Relaxed structures: PbFI on ZrSeS

In the stack, the two sheets are strained by up to about 3% to share a cell.

The stack (F22I22Pb22S16Se16Zr16), relaxed in r2SCAN+rVV10:
114
Lattice="13.3336 0 0 4.0524 14.4367 0 0 0 26.6839" pbc="T T F"
Se 5.643 0.294 6.997
Se 9.229 1.198 6.995
Se 12.816 2.101 6.996
Se 3.07 3.003 6.994
Se 6.657 3.904 6.994
Se 10.244 4.805 6.993
Se 13.831 5.707 6.993
Se 4.084 6.611 6.993
Se 7.67 7.515 6.996
Se 11.257 8.419 6.996
Se 14.843 9.321 6.999
Se 5.097 10.223 6.999
Se 8.683 11.124 7
Se 12.269 12.025 6.999
Se 15.856 12.926 6.999
Se 6.109 13.828 6.997
Zr 0.001 0 8.62
Zr 3.587 0.902 8.618
Zr 7.175 1.805 8.618
Zr 10.76 2.708 8.618
Zr 1.014 3.61 8.617
Zr 4.601 4.51 8.617
Zr 8.189 5.411 8.616
Zr 11.776 6.311 8.617
Zr 2.029 7.214 8.618
Zr 5.614 8.116 8.62
Zr 9.2 9.021 8.621
Zr 12.786 9.923 8.622
Zr 3.04 10.826 8.623
Zr 6.626 11.729 8.624
Zr 10.214 12.631 8.623
Zr 13.8 13.534 8.622
S 11.275 0.614 10.004
S 1.524 1.516 10.002
S 5.111 2.415 10.006
S 8.699 3.317 10.013
S 12.291 4.218 10.014
S 2.548 5.121 10.012
S 6.136 6.022 10.005
S 9.722 6.922 9.999
S 13.307 7.821 10
S 3.558 8.724 10.007
S 7.143 9.628 10.016
S 10.728 10.534 10.024
S 14.317 11.436 10.024
S 4.569 12.341 10.024
S 8.158 13.244 10.017
S 11.743 14.149 10.011
I 2.32 0.82 13.571
I 6.326 2.137 13.567
I 10.326 3.451 13.561
I 14.321 4.763 13.56
I 4.986 6.077 13.568
I 8.992 7.393 13.575
I 13.003 8.709 13.574
I 3.68 10.02 13.566
I 7.685 11.326 13.559
I 11.69 12.632 13.562
I 15.697 13.941 13.568
Pb 8.977 0.825 15.171
Pb 12.983 2.138 15.171
Pb 3.655 3.452 15.172
Pb 7.66 4.762 15.172
Pb 11.666 6.075 15.173
Pb 2.338 7.388 15.172
Pb 6.342 8.703 15.171
Pb 10.347 10.015 15.17
Pb 14.351 11.326 15.17
Pb 5.02 12.636 15.17
Pb 9.024 13.948 15.17
F 0.309 0.17 16.624
F 6.977 0.17 16.617
F 4.314 1.483 16.623
F 10.982 1.482 16.616
F 1.654 2.796 16.617
F 8.321 2.796 16.624
F 5.657 4.108 16.616
F 12.324 4.108 16.622
F 2.995 5.419 16.624
F 9.662 5.418 16.617
F 7 6.73 16.625
F 13.667 6.731 16.618
F 4.337 8.045 16.617
F 11.005 8.045 16.623
F 8.341 9.356 16.62
F 15.01 9.356 16.625
F 5.682 10.669 16.625
F 12.348 10.669 16.62
F 9.685 11.982 16.624
F 16.352 11.982 16.618
F 7.024 13.294 16.618
F 13.689 13.294 16.624
Pb 2.312 0.825 18.072
Pb 6.317 2.138 18.073
Pb 10.322 3.45 18.073
Pb 14.327 4.763 18.073
Pb 4.998 6.077 18.073
Pb 9.003 7.389 18.072
Pb 13.007 8.701 18.072
Pb 3.678 10.013 18.072
Pb 7.684 11.325 18.072
Pb 11.689 12.638 18.072
Pb 15.693 13.949 18.072
I 8.979 0.826 19.679
I 12.984 2.139 19.68
I 3.655 3.451 19.679
I 7.66 4.763 19.679
I 11.665 6.076 19.68
I 2.336 7.388 19.68
I 6.341 8.7 19.68
I 10.345 10.013 19.68
I 14.35 11.325 19.68
I 5.021 12.638 19.68
I 9.026 13.951 19.68
